Relaxed structures from a DFT study of these cases, among others:
- the (213) surface of Al3Ti (I4/mmm)
- the (102) surface of Al3Ti (I4/mmm)
- the (101) surface of Al3Ti (I4/mmm)
- the (211) surface of Al3Ti (I4/mmm)
- the (110) surface of Al3Ti (I4/mmm)
- the (103) surface of Al3Ti (I4/mmm)
- the (001) surface of Al3Ti (I4/mmm)
- the (112) surface of Al3Ti (I4/mmm)

They can include metastable forms and reference structures, such as a clean host or a free molecule. Learned potentials proposed many of the starting structures, and made any amorphous part.

A slab (10 Al and 4 Ti atoms), relaxed in rev-vdW-DF2 with the first 2 atoms held:
14
Lattice="3.8332 0 0 0 3.8332 0 0 0 26" pbc="T T F"
Al 1.917 0 12.457
Al 0 1.917 12.457
Al 3.829 0.006 5.909
Ti 1.913 1.922 6.048
Al 1.915 0.003 8.138
Al 3.832 1.92 8.138
Ti 0.001 0.002 10.315
Al 1.917 1.919 10.299
Al 3.832 0.001 14.619
Ti 1.916 1.918 14.6
Al 1.915 0.002 16.779
Al 3.832 1.919 16.779
Ti 3.831 0.003 18.868
Al 1.914 1.92 19.006

A slab (11 Al and 3 Ti atoms), relaxed in rev-vdW-DF2 with the first 2 atoms held:
14
Lattice="3.8332 0 0 0 3.8332 0 0 0 26" pbc="T T F"
Ti 0 0 12.457
Al 1.917 1.917 12.457
Al 1.916 0.001 6.123
Al 3.832 1.917 6.123
Ti 1.915 1.917 8.144
Al 3.832 0.001 8.242
Al 1.916 0 10.315
Al 3.833 1.917 10.315
Al 1.915 0 14.599
Al 3.832 1.917 14.599
Al 3.83 0 16.673
Ti 1.913 1.917 16.77
Al 1.913 0 18.791
Al 3.83 1.917 18.791

A slab (13 Al and 4 Ti atoms), relaxed in rev-vdW-DF2 with the first 3 atoms held:
17
Lattice="3.8332 0 0 -1.9166 4.7122 0 0 0 28" pbc="T T F"
Al 0 0.512 12.128
Al 1.917 2.478 13.004
Al 0 4.445 13.879
Al -0.001 1.272 6.133
Al 1.915 2.971 6.855
Ti 1.915 0.123 7.722
Al -0.001 2.103 8.661
Al 1.916 4.073 9.5
Al 1.916 1.297 10.378
Ti 0 3.266 11.252
Ti 0 1.691 14.756
Al 1.916 3.659 15.63
Al 1.916 0.883 16.508
Al -0.001 2.853 17.346
Ti -0.002 0.121 18.286
Al 1.915 1.984 19.153
Al -0.002 3.683 19.875

A slab (11 Al and 4 Ti atoms), relaxed in rev-vdW-DF2 with the first 3 atoms held:
15
Lattice="3.8332 0 0 -1.9166 4.7122 0 0 0 26" pbc="T T F"
Al 0 0.512 11.253
Al 1.917 2.478 12.128
Al 0 4.445 13.004
Al 1.917 2.941 6.05
Ti 1.917 0.095 6.847
Al 0.001 2.065 7.699
Al 1.917 4.058 8.613
Al 1.917 1.299 9.49
Ti 0 3.264 10.374
Ti 0 1.693 13.882
Al 1.917 3.658 14.767
Al 1.917 0.899 15.643
Al 0 2.891 16.559
Ti 0 0.149 17.409
Al 1.917 2.016 18.206

A slab (12 Al and 5 Ti atoms), relaxed in rev-vdW-DF2 with the first 3 atoms held:
17
Lattice="3.8332 0 0 -1.9166 4.7122 0 0 0 28" pbc="T T F"
Al 1.917 1.292 12.128
Ti 0 3.258 13.004
Al 0 0.512 13.879
Ti 1.917 1.703 6.147
Al 0.001 3.66 6.782
Al 0.001 0.813 7.72
Al 1.917 2.854 8.61
Ti 1.917 0.104 9.497
Al 0 2.071 10.373
Al 1.917 4.033 11.248
Al 1.916 2.483 14.759
Al -0.001 4.445 15.635
Ti -0.001 1.699 16.51
Al 1.915 3.661 17.397
Al 1.915 0.988 18.286
Al -0.002 2.853 19.224
Ti -0.002 0.097 19.859

A slab (12 Al and 3 Ti atoms), relaxed in rev-vdW-DF2 with the first 3 atoms held:
15
Lattice="3.8332 0 0 -1.9166 4.7122 0 0 0 26" pbc="T T F"
Al 1.917 1.292 11.253
Ti 0 3.258 12.128
Al 0 0.512 13.004
Al 0 3.698 6.073
Al 0 1.031 6.704
Al 1.917 2.892 7.785
Ti 1.916 0.136 8.626
Al 0 2.06 9.464
Al 1.917 4.035 10.363
Al 1.917 2.481 13.893
Al 0 4.457 14.792
Ti 0 1.668 15.63
Al 1.917 3.625 16.471
Al 1.917 0.773 17.553
Al 0 2.818 18.184

A slab (16 Al and 6 Ti atoms), relaxed in rev-vdW-DF2 with the first 6 atoms held:
22
Lattice="5.0871 0 0 -2.8884 4.5874 0 0 0 27" pbc="T T F"
Al 0 0 11.421
Ti -1.444 2.294 11.421
Al 2.544 0 12.776
Al 1.099 2.294 12.776
Ti 0 0 14.132
Al -1.444 2.294 14.132
Al 0.008 0.004 5.911
Ti 3.642 2.292 6.088
Al 1.099 2.293 7.261
Al -0.345 4.585 7.261
Al 3.642 2.291 8.726
Ti 2.198 4.585 8.75
Al 1.098 2.292 10.04
Al -0.346 4.586 10.04
Al 2.543 0.001 15.513
Al 1.1 2.294 15.513
Al 5.086 0 16.826
Ti -1.444 2.295 16.802
Al 2.543 0 18.292
Al 1.098 2.295 18.292
Ti -0.001 0.002 19.465
Al 3.634 2.29 19.641

A slab (17 Al and 5 Ti atoms), relaxed in rev-vdW-DF2 with the first 6 atoms held:
22
Lattice="5.0871 0 0 -2.8884 4.5874 0 0 0 27" pbc="T T F"
Al 2.544 0 11.421
Al 1.099 2.294 11.421
Al 0 0 12.776
Ti -1.444 2.294 12.776
Al 2.544 0 14.132
Al 1.099 2.294 14.132
Al 2.544 0 6.072
Al 1.1 2.293 6.072
Al 0 0 7.169
Ti -1.444 2.293 7.329
Al 2.544 0 8.723
Al 1.1 2.293 8.723
Al -1.444 2.294 10.049
Ti 0 0 10.077
Ti -0.001 0.001 15.476
Al -1.445 2.295 15.504
Al 2.543 0 16.829
Al 1.098 2.294 16.829
Ti 3.642 2.293 18.223
Al 5.086 0 18.384
Al 2.542 0 19.48
Al 1.098 2.294 19.48

A slab (19 Al and 6 Ti atoms), relaxed in rev-vdW-DF2 with the first 5 atoms held:
25
Lattice="3.8332 0 0 -1.9166 7.1828 0 0 0 27" pbc="T T F"
Ti 1.917 1.183 11.743
Al 1.917 4.008 12.318
Al 1.917 6.832 12.892
Al 0 2.473 13.466
Ti 0 5.298 14.041
Al 1.916 2.082 6.18
Al 1.916 4.75 6.512
Ti 0 0.215 7.134
Al 0 3.012 7.811
Al 0 5.823 8.205
Al 1.916 1.412 8.913
Ti 1.917 4.256 9.431
Al 1.917 7.073 10.012
Al 0 2.725 10.618
Al 0 5.547 11.141
Al 1.917 0.934 14.643
Al 1.917 3.756 15.166
Al 1.916 6.591 15.772
Ti 0 2.225 16.353
Al 0 5.069 16.871
Al 1.917 0.658 17.58
Al 1.917 3.47 17.973
Ti 1.916 6.266 18.65
Al 0 1.731 19.273
Al 0 4.399 19.605

A slab (17 Al and 6 Ti atoms), relaxed in rev-vdW-DF2 with the first 5 atoms held:
23
Lattice="3.8332 0 0 -1.9166 7.1828 0 0 0 26" pbc="T T F"
Ti 1.917 1.183 11.169
Al 1.917 4.008 11.743
Al 1.917 6.832 12.318
Al 0 2.473 12.892
Ti 0 5.298 13.466
Al 1.916 4.69 6.061
Ti 0 0.153 6.652
Al 0 2.961 7.08
Al 0 5.797 7.702
Al 1.917 1.451 8.257
Ti 1.917 4.255 8.881
Al 1.917 7.086 9.455
Al 0 2.7 9.982
Al 0 5.537 10.583
Al 1.917 0.944 14.052
Al 1.917 3.781 14.654
Al 1.917 6.578 15.18
Ti 0 2.225 15.754
Al 0 5.03 16.379
Al 1.917 0.684 16.934
Al 1.917 3.52 17.556
Ti 1.917 6.328 17.983
Al 0.001 1.791 18.575

A slab (18 Al and 7 Ti atoms), relaxed in rev-vdW-DF2 with the first 5 atoms held:
25
Lattice="3.8332 0 0 -1.9166 7.1828 0 0 0 27" pbc="T T F"
Al 0 2.718 11.743
Al 0 5.542 12.318
Ti 1.917 1.183 12.892
Al 1.917 4.008 13.466
Al 1.917 6.832 14.041
Ti -0.001 3.295 6.093
Al 0 6.026 6.61
Al 1.916 1.638 6.988
Al 1.917 4.516 7.726
Ti 0 0.158 8.272
Al 0 2.977 8.854
Al 0 5.8 9.454
Al 1.916 1.439 9.988
Ti 1.916 4.252 10.615
Al 1.916 7.085 11.158
Al 0 2.464 14.626
Ti 0 5.297 15.169
Al 1.916 0.927 15.796
Al 1.916 3.749 16.33
Al 1.916 6.571 16.93
Ti 0 2.207 17.513
Al 0 5.032 18.057
Al 1.916 0.727 18.797
Al 1.916 3.522 19.175
Ti 1.916 6.252 19.691

A slab (18 Al and 5 Ti atoms), relaxed in rev-vdW-DF2 with the first 5 atoms held:
23
Lattice="3.8332 0 0 -1.9166 7.1828 0 0 0 26" pbc="T T F"
Al 0 2.718 11.169
Al 0 5.542 11.743
Ti 1.917 1.183 12.318
Al 1.917 4.008 12.892
Al 1.917 6.832 13.466
Al 0 6.292 6.205
Al 1.917 1.934 6.692
Al 1.917 4.598 7.046
Ti 0 0.173 7.772
Al 0 2.99 8.315
Al 0 5.803 8.894
Al 1.917 1.438 9.467
Ti 1.917 4.256 9.997
Al 1.917 7.081 10.596
Al 0 2.468 14.04
Ti 0 5.293 14.638
Al 1.917 0.928 15.168
Al 1.917 3.746 15.742
Al 1.917 6.558 16.32
Ti 0 2.193 16.863
Al 0 4.95 17.59
Al 1.917 0.431 17.944
Al 1.917 3.256 18.43

A slab (21 Al and 7 Ti atoms), relaxed in rev-vdW-DF2 with the first 4 atoms held:
28
Lattice="5.0871 0 0 0 5.421 0 0 0 27" pbc="T T F"
Al 1.315 0 12.881
Al 3.858 1.355 12.881
Ti 1.315 2.711 12.881
Al 3.858 4.066 12.881
Al 1.933 2.709 5.862
Al 4.576 1.311 5.986
Al 4.576 4.108 5.986
Ti 2.08 5.419 6.091
Ti 3.498 2.71 8.243
Al 0.97 1.351 8.278
Al 0.969 4.067 8.278
Al 3.532 5.42 8.326
Al 2.409 1.353 10.586
Al 4.949 2.71 10.575
Al 2.409 4.066 10.585
Ti 4.957 5.42 10.604
Ti 2.76 0.004 15.158
Al 0.22 1.358 15.176
Al 2.765 2.714 15.188
Al 0.22 4.07 15.176
Al 4.185 0.004 17.436
Al 1.659 1.356 17.484
Ti 4.219 2.714 17.518
Al 1.661 4.073 17.484
Ti 0.549 0.004 19.669
Al 3.141 1.317 19.776
Al 3.14 4.115 19.775
Al 0.697 2.714 19.899

A slab (24 Al and 8 Ti atoms), relaxed in rev-vdW-DF2 with the first 8 atoms held:
32
Lattice="3.8332 0 0 0 8.6097 0 0 0 27" pbc="T T F"
Ti 0 0 11.75
Al 1.917 2.152 11.75
Al 0 4.305 11.75
Al 1.917 6.457 11.75
Al 1.917 0 13.666
Al 0 2.152 13.666
Ti 1.917 4.305 13.666
Al 0 6.457 13.666
Al 0 2.195 5.935
Al 0.001 6.415 5.934
Ti 1.917 4.305 6.006
Al 1.917 8.604 6.015
Ti 0 0 7.929
Al 1.917 2.149 7.874
Al 0 4.304 7.896
Al 1.917 6.46 7.876
Al 1.917 0 9.824
Al 0 2.156 9.825
Ti 1.917 4.305 9.838
Al 0 6.454 9.826
Ti 0 -0.001 15.578
Al 1.917 2.149 15.59
Al 0 4.305 15.592
Al 1.917 6.46 15.591
Al 0 2.154 17.539
Ti 1.917 4.304 17.487
Al 0 6.453 17.542
Al 1.917 8.608 17.52
Ti 0 -0.001 19.41
Al 0 4.297 19.401
Al 1.917 2.108 19.482
Al 1.917 6.499 19.482

A slab (25 Al and 8 Ti atoms), relaxed in rev-vdW-DF2 with the first 7 atoms held:
33
Lattice="5.0871 0 0 -4.3326 7.3957 0 0 0 27" pbc="T T F"
Al 4.053 0.387 11.464
Ti -1.379 5.152 11.884
Al 2.608 2.521 12.305
Al -2.824 7.286 12.725
Al 1.164 4.655 13.145
Ti 0.065 2.025 13.566
Al -0.28 6.79 13.986
Al 0.569 0.157 5.653
Al -1.014 2.271 6.483
Ti -1.341 7.123 6.847
Al -2.456 4.533 7.237
Al 1.554 1.947 7.538
Al 1.177 6.635 8.127
Ti 0.057 4.005 8.47
Al 4.063 1.364 8.969
Al -1.371 6.132 9.352
Al 2.612 3.501 9.758
Ti 1.523 0.88 10.204
Al 1.168 5.639 10.621
Al 0.076 3.021 11.031
Al -1.391 4.156 14.419
Al 2.604 1.537 14.829
Ti -2.838 6.296 15.246
Al 1.16 3.675 15.692
Al 0.055 1.044 16.098
Al -0.292 5.812 16.481
Ti -1.374 3.171 16.98
Al 2.592 0.541 17.323
Al -2.872 5.229 17.913
Al 1.139 2.644 18.213
Ti 0.022 0.053 18.604
Al -0.304 4.906 18.968
Al -1.888 7.02 19.798

A slab (23 Al and 8 Ti atoms), relaxed in rev-vdW-DF2 with the first 7 atoms held:
31
Lattice="5.0871 0 0 -4.3326 7.3957 0 0 0 26" pbc="T T F"
Al 4.053 0.387 11.044
Ti -1.379 5.152 11.464
Al 2.608 2.521 11.884
Al -2.824 7.286 12.305
Al 1.164 4.655 12.725
Ti 0.065 2.025 13.145
Al -0.28 6.79 13.566
Al -1.077 2.257 6.099
Ti -1.349 7.137 6.541
Al -2.45 4.543 6.871
Al 1.454 1.912 7.083
Al -3.908 6.692 7.585
Ti 0.032 4.03 8.042
Al 4.052 1.353 8.572
Al -1.382 6.132 8.962
Al 2.59 3.497 9.336
Ti 1.507 0.88 9.77
Al 1.164 5.656 10.169
Al 0.069 3.022 10.608
Al -1.384 4.155 14.002
Al 2.608 1.522 14.44
Ti -2.822 6.297 14.839
Al 1.182 3.68 15.273
Al 0.066 1.044 15.647
Al -0.28 5.823 16.038
Ti -1.347 3.146 16.569
Al 2.593 0.484 17.025
Al -2.774 5.262 17.524
Al 1.134 2.634 17.739
Ti 0.034 0.041 18.069
Al -0.242 4.923 18.511

A slab (24 Al and 9 Ti atoms), relaxed in rev-vdW-DF2 with the first 7 atoms held:
33
Lattice="5.0871 0 0 -4.3326 7.3957 0 0 0 27" pbc="T T F"
Al 1.164 5.649 11.464
Al 0.065 3.018 11.884
Al 4.053 0.387 12.305
Ti -1.379 5.152 12.725
Al 2.608 2.521 13.145
Al -2.824 7.286 13.566
Al 1.164 4.655 13.986
Ti 1.536 2.692 6.157
Al 0.41 0.168 6.45
Al 0.069 4.994 6.698
Al -1.005 2.374 7.215
Ti -1.403 7.18 7.658
Al -2.474 4.542 7.955
Al 1.526 1.864 8.595
Al 1.156 6.611 8.946
Ti 0.07 4.002 9.363
Al 4.06 1.381 9.778
Al -1.383 6.137 10.185
Al 2.62 3.533 10.592
Ti 1.513 0.875 11.063
Ti 0.06 2.034 14.387
Al -0.292 6.771 14.858
Al -1.375 4.168 15.265
Al 2.6 1.528 15.672
Ti -2.829 6.303 16.087
Al 1.172 3.694 16.504
Al 0.048 1.045 16.856
Al -0.285 5.762 17.495
Ti -1.357 3.125 17.792
Al 2.578 0.535 18.235
Al -2.829 5.311 18.752
Al 1.163 2.741 19
Ti 0.037 0.217 19.293

A slab (24 Al and 7 Ti atoms), relaxed in rev-vdW-DF2 with the first 7 atoms held:
31
Lattice="5.0871 0 0 -4.3326 7.3957 0 0 0 26" pbc="T T F"
Al 1.164 5.649 11.044
Al 0.065 3.018 11.464
Al 4.053 0.387 11.884
Ti -1.379 5.152 12.305
Al 2.608 2.521 12.725
Al -2.824 7.286 13.145
Al 1.164 4.655 13.566
Al 0.451 0.155 6.079
Al 0.229 5.128 6.463
Al -1.012 2.289 6.91
Ti -1.367 7.178 7.285
Al -2.44 4.592 7.622
Al 1.564 1.965 7.95
Al 1.171 6.68 8.581
Ti 0.059 4.008 8.916
Al 4.054 1.384 9.4
Al -1.38 6.149 9.787
Al 2.599 3.521 10.166
Ti 1.519 0.893 10.624
Ti 0.054 2.015 13.985
Al -0.271 6.784 14.443
Al -1.379 4.155 14.823
Al 2.607 1.525 15.21
Ti -2.817 6.297 15.693
Al 1.157 3.624 16.029
Al 0.01 0.943 16.66
Al -0.319 5.712 16.988
Ti -1.392 3.126 17.324
Al 2.585 0.619 17.7
Al -2.988 5.177 18.146
Al 1.123 2.753 18.53

A slab (28 Al and 9 Ti atoms), relaxed in rev-vdW-DF2 with the first 7 atoms held:
37
Lattice="5.0871 0 0 -3.6429 8.4488 0 0 0 27" pbc="T T F"
Al 0.215 3.441 11.519
Al 2.759 2.137 11.887
Al 0.215 0.833 12.255
Ti -0.884 7.977 12.623
Al 1.66 6.673 12.991
Al -0.884 5.369 13.358
Al 1.66 4.064 13.726
Al -0.433 6.149 6.17
Al 2.362 4.843 6.41
Ti -0.118 3.572 6.821
Al 2.399 2.29 7.068
Al -0.258 0.902 7.337
Al -1.317 8.027 7.827
Ti 1.3 6.711 8.223
Al -1.253 5.414 8.643
Al 1.324 4.131 8.998
Al 3.861 2.819 9.308
Ti 1.311 1.506 9.621
Al 3.857 0.205 10.012
Al -2.339 7.366 10.423
Al 0.214 6.067 10.801
Ti 2.759 4.757 11.181
Ti -0.884 2.748 14.064
Al 1.661 1.438 14.445
Al 4.214 0.139 14.822
Al -1.982 7.3 15.234
Ti 0.564 5.999 15.624
Al -1.985 4.687 15.937
Al 0.551 3.375 16.247
Al 3.128 2.092 16.602
Ti 0.575 0.794 17.023
Al -0.451 7.927 17.418
Al 2.132 6.604 17.909
Al -0.523 5.216 18.177
Ti 1.993 3.933 18.425
Al -0.487 2.664 18.835
Al 2.31 1.356 19.075

A slab (26 Al and 9 Ti atoms), relaxed in rev-vdW-DF2 with the first 7 atoms held:
35
Lattice="5.0871 0 0 -3.6429 8.4488 0 0 0 26" pbc="T T F"
Al 0.215 3.441 11.151
Al 2.759 2.137 11.519
Al 0.215 0.833 11.887
Ti -0.884 7.977 12.255
Al 1.66 6.673 12.623
Al -0.884 5.369 12.991
Al 1.66 4.064 13.359
Al 2.355 4.868 6.078
Ti -0.117 3.619 6.443
Al 2.357 2.288 6.715
Al -0.282 0.891 6.956
Al -1.281 8.006 7.441
Ti 1.308 6.717 7.851
Al -1.224 5.445 8.212
Al 1.323 4.147 8.61
Al 3.858 2.83 8.93
Ti 1.299 1.514 9.267
Al 3.856 0.22 9.649
Al -2.327 7.37 10.046
Al 0.213 6.062 10.426
Ti 2.757 4.76 10.804
Ti -0.882 2.746 13.706
Al 1.662 1.443 14.083
Al 4.201 0.135 14.463
Al -1.981 7.285 14.86
Ti 0.576 5.992 15.242
Al -1.983 4.676 15.579
Al 0.553 3.359 15.899
Al 3.1 2.06 16.297
Ti 0.567 0.789 16.658
Al -0.487 7.947 17.069
Al 2.157 6.614 17.554
Al -0.482 5.217 17.795
Ti 1.993 3.886 18.067
Al -0.479 2.637 18.431

A slab (27 Al and 10 Ti atoms), relaxed in rev-vdW-DF2 with the first 7 atoms held:
37
Lattice="5.0871 0 0 -3.6429 8.4488 0 0 0 27" pbc="T T F"
Al 0.215 6.05 11.519
Ti 2.759 4.746 11.887
Al 0.215 3.441 12.255
Al 2.759 2.137 12.623
Al 0.215 0.833 12.991
Ti -0.884 7.977 13.358
Al 1.66 6.673 13.726
Ti 3.5 0.269 6.137
Al -2.726 7.576 6.309
Al -0.257 6.085 6.626
Al 2.356 4.787 7.112
Ti -0.13 3.484 7.505
Al 2.405 2.194 7.803
Al -0.088 0.898 8.201
Al -1.23 8.024 8.563
Ti 1.304 6.727 8.913
Al -1.232 5.422 9.294
Al 1.316 4.132 9.69
Al 3.851 2.828 10.038
Ti 1.315 1.526 10.42
Al 3.86 0.211 10.774
Al -2.325 7.354 11.138
Al -0.886 5.369 14.106
Al 1.658 4.063 14.472
Ti -0.885 2.748 14.825
Al 1.668 1.446 15.208
Al 4.202 0.143 15.555
Al -1.981 7.301 15.951
Ti 0.571 5.997 16.333
Al -1.983 4.699 16.682
Al 0.519 3.376 17.043
Al 3.113 2.082 17.443
Ti 0.561 0.791 17.74
Al -0.482 7.937 18.133
Al 2.132 6.638 18.618
Al -0.487 5.148 18.936
Ti 2.017 4.006 19.109

A slab (27 Al and 8 Ti atoms), relaxed in rev-vdW-DF2 with the first 7 atoms held:
35
Lattice="5.0871 0 0 -3.6429 8.4488 0 0 0 26" pbc="T T F"
Al 0.215 6.05 11.151
Ti 2.759 4.746 11.519
Al 0.215 3.441 11.887
Al 2.759 2.137 12.255
Al 0.215 0.833 12.623
Ti -0.884 7.977 12.991
Al 1.66 6.673 13.359
Al -2.702 7.511 6.105
Al -0.384 6.214 6.392
Al 2.383 4.763 6.781
Ti -0.129 3.541 7.161
Al 2.36 2.182 7.388
Al -0.244 0.892 7.659
Al -1.232 8.033 8.292
Ti 1.301 6.715 8.564
Al -1.234 5.408 8.957
Al 1.322 4.116 9.328
Al 3.844 2.807 9.652
Ti 1.301 1.508 10.011
Al 3.88 0.216 10.406
Al -2.327 7.36 10.784
Al -0.885 5.363 13.726
Al 1.638 4.058 14.104
Ti -0.87 2.765 14.498
Al 1.674 1.467 14.857
Al 4.197 0.158 15.181
Al -1.978 7.315 15.552
Ti 0.574 6.008 15.945
Al -1.98 4.689 16.218
Al 0.675 3.382 16.85
Al 3.158 2.092 17.121
Ti 0.56 0.732 17.348
Al -0.508 7.959 17.728
Al 2.26 6.508 18.118
Al -0.509 5.211 18.405

A slab (30 Al and 10 Ti atoms), relaxed in rev-vdW-DF2 with the first 8 atoms held:
40
Lattice="3.8332 0 0 0 11.5283 0 0 0 26" pbc="T T F"
Al 1.917 2.721 11.726
Al 1.917 5.603 11.726
Ti 1.917 8.485 11.726
Al 1.917 11.367 11.726
Ti 0 1.446 13.157
Al 0 4.328 13.157
Al 0 7.21 13.157
Al 0 10.092 13.157
Al 1.916 10.901 5.885
Al 1.916 4.981 6.033
Ti 1.917 2.095 6.068
Al 1.916 8.18 6.088
Al 0 0.765 7.347
Al 0 3.684 7.392
Ti 0 6.576 7.435
Al 0 9.471 7.483
Ti 1.916 11.04 8.843
Al 1.917 2.411 8.854
Al 1.916 5.277 8.852
Al 1.916 8.142 8.887
Al 0 1.126 10.272
Ti 0 4 10.3
Al 0 6.869 10.295
Al 0 9.766 10.306
Al 1.917 0.165 14.577
Al 1.917 3.062 14.588
Ti 1.916 5.931 14.583
Al 1.917 8.805 14.61
Al 0 1.789 15.996
Al 0 4.654 16.031
Al 0 7.52 16.028
Ti 0 10.419 16.039
Al 1.916 0.46 17.399
Ti 1.917 3.355 17.448
Al 1.916 6.247 17.49
Al 1.916 9.166 17.535
Al 0 1.751 18.795
Al 0 4.95 18.85
Ti 0 7.836 18.814
Al 0 10.559 18.997
